Relaxed structures: Fm-3m KCl(100) on F-43m TmNiSb(100)

2 cells of KCl(100) on 2 of TmNiSb(100), with [010] along [001]; the film is strained by −0.1% and −0.1% in the plane and +0.3% along its normal. The learned potential PET-MAD placed the film on the substrate, for up to three pairs of terminations. DFT then relaxed up to 6 Å on each side of the interface, with the rest of the substrate held and the rest of the film rigid, and the same atoms of each slab alone.

The interface (12 Cl, 12 K, 16 Ni, 16 Sb and 16 Tm atoms), relaxed in r2SCAN+rVV10:
72
Lattice="4.4076 4.4076 0 -4.4076 4.4076 0 0 0 56" pbc="T T F"
Ni 0.001 6.614 6.966
Tm -2.122 2.207 8.186
Tm 2.119 2.208 8.186
Sb -0.003 4.422 8.159
Sb -0.002 8.805 8.157
Ni -2.203 4.411 9.774
Ni 2.203 4.41 9.775
Sb -2.198 2.204 11.344
Sb 2.193 2.205 11.344
Tm -0.001 4.415 11.348
Tm -0.001 8.809 11.347
Ni 0 2.204 12.938
Ni 0 6.611 12.938
Sb 0 0 14.497
Tm -2.204 2.204 14.497
Tm 2.204 2.204 14.497
Sb 0 4.408 14.497
Ni -2.204 4.408 16.055
Ni 2.204 4.408 16.055
Tm 0 0 17.613
Sb -2.204 2.204 17.613
Sb 2.204 2.204 17.613
Tm 0 4.408 17.613
Ni 0 2.204 19.172
Ni 0 6.611 19.172
Sb 0 0 20.73
Tm -2.204 2.204 20.73
Tm 2.204 2.204 20.73
Sb 0 4.408 20.73
Ni -2.204 4.408 22.288
Ni 2.204 4.408 22.288
Tm 0 0 23.846
Sb -2.204 2.204 23.846
Sb 2.204 2.204 23.846
Tm 0 4.408 23.846
Ni 0 2.204 25.405
Ni 0 6.611 25.405
Tm -2.196 2.202 26.954
Tm 2.195 2.202 26.954
Sb -0.001 4.414 26.972
Sb -0.001 8.806 26.974
Ni -2.207 4.406 28.507
Ni 2.203 4.405 28.507
Sb -2.187 2.201 30.058
Sb 2.18 2.201 30.06
Tm -0.003 4.479 30.102
Tm -0.003 8.741 30.11
Ni -0.004 2.212 31.328
Cl -0.008 0.19 33.147
Cl -0.009 4.158 33.15
K -1.994 6.581 33.387
K 1.976 6.579 33.384
K -0.028 4.306 36.406
K 4.38 4.415 36.406
Cl -2.182 6.565 36.473
Cl 2.125 6.564 36.472
Cl -0.031 4.355 39.558
K -2.235 6.559 39.558
K 2.172 6.559 39.558
Cl -0.031 8.763 39.558
K -0.031 4.355 42.687
Cl -2.235 6.559 42.687
Cl 2.172 6.559 42.687
K -0.031 8.763 42.687
Cl -0.028 4.359 45.813
K -2.228 6.564 45.812
K 2.179 6.564 45.812
Cl -0.028 8.766 45.813
K -0.032 4.357 48.906
Cl -2.238 6.561 48.931
Cl 2.17 6.561 48.931
K -0.032 8.765 48.906

The strained slab of Fm-3m KCl(100) alone (12 Cl and 12 K atoms), relaxed in r2SCAN+rVV10:
24
Lattice="4.4076 4.4076 0 -4.4076 4.4076 0 0 0 28.8" pbc="T T F"
Cl -0.043 4.351 6.593
K 2.163 6.549 6.619
K -2.245 6.552 6.613
Cl -0.046 8.751 6.595
K -0.035 4.34 9.712
Cl -2.248 6.536 9.71
Cl 2.17 6.543 9.71
K -0.037 8.736 9.705
Cl -0.042 4.338 12.833
K -2.246 6.542 12.833
K 2.162 6.542 12.833
Cl -0.042 8.746 12.833
K -0.042 4.338 15.963
Cl -2.246 6.542 15.963
Cl 2.162 6.542 15.963
K -0.042 8.746 15.963
Cl -0.039 4.342 19.088
K -2.239 6.547 19.088
K 2.168 6.547 19.088
Cl -0.039 8.749 19.088
K -0.043 4.34 22.182
Cl -2.248 6.544 22.207
Cl 2.159 6.544 22.207
K -0.043 8.748 22.182
